Relaxed crystal structures

AgCdF3 (R3c), relaxed in r2SCAN:
{"group": "R3c", "cell": {"a": 6.01, "c": 14.402}, "sites": [["Ag", "6a", 0, 0, 0], ["Cd", "6a", 0, 0, 0.2338], ["F", "18b", 0.0603, 0.3492, 0.3065]]}

TlHgF3 (Pnma), relaxed in r2SCAN:
{"group": "Pnma", "cell": {"a": 6.228, "b": 8.851, "c": 6.499}, "sites": [["Tl", "4c", 0.0092, 0.25, 0.9852], ["Hg", "4b", 0, 0, 0.5], ["F", "4c", 0.4793, 0.25, 0.0839], ["F", "8d", 0.2529, 0.0583, 0.7463]]}

LuHgF3 (Pm-3m), relaxed in r2SCAN:
{"group": "Pm-3m", "cell": {"a": 4.373}, "sites": [["Hg", "1b", 0.5, 0.5, 0.5], ["Lu", "1a", 0, 0, 0], ["F", "3d", 0.5, 0, 0]]}

PbHgF3 (I4/mmm), relaxed in r2SCAN:
{"group": "I4/mmm", "cell": {"a": 3.784, "c": 23.733}, "sites": [["Hg", "4e", 0, 0, 0.0537], ["Pb", "4e", 0, 0, 0.3174], ["F", "4e", 0, 0, 0.148], ["F", "4e", 0, 0, 0.4189], ["F", "4d", 0, 0.5, 0.25]]}

PbHgF3 (Cmce), relaxed in r2SCAN:
{"group": "Cmce", "cell": {"a": 5.326, "b": 5.606, "c": 22.697}, "sites": [["Pb", "8f", 0, 0.0716, 0.1809], ["Hg", "8f", 0, 0.1617, 0.4603], ["F", "8e", 0.25, 0.3483, 0.25], ["F", "8f", 0, 0.0333, 0.0703], ["F", "8f", 0, 0.1418, 0.3529]]}

TlHgF3 (Pnma), relaxed in r2SCAN:
{"group": "Pnma", "cell": {"a": 6.304, "b": 3.723, "c": 14.517}, "sites": [["Tl", "4c", 0.3499, 0.25, 0.8065], ["Hg", "4c", 0.2359, 0.25, 0.0415], ["F", "4c", 0.3167, 0.25, 0.1909], ["F", "4c", 0.1332, 0.25, 0.4567], ["F", "4c", -0.0081, 0.25, 0.9186]]}

PbAuF3 (Pnma), relaxed in r2SCAN:
{"group": "Pnma", "cell": {"a": 6.801, "b": 7.804, "c": 6.586}, "sites": [["Pb", "4c", 0.111, 0.25, 1.0311], ["Au", "4b", 0, 0, 0.5], ["F", "4c", 0.3121, 0.25, 0.3293], ["F", "8d", 0.4293, 0.0369, 0.7058]]}

TlHgF3 (Cmcm), relaxed in r2SCAN:
{"group": "Cmcm", "cell": {"a": 3.619, "b": 11.365, "c": 8.594}, "sites": [["Tl", "4c", 0, 0.2534, 0.25], ["Hg", "4a", 0, 0, 0], ["F", "4c", 0, 0.9261, 0.25], ["F", "8f", 0, 0.6267, 0.0298]]}
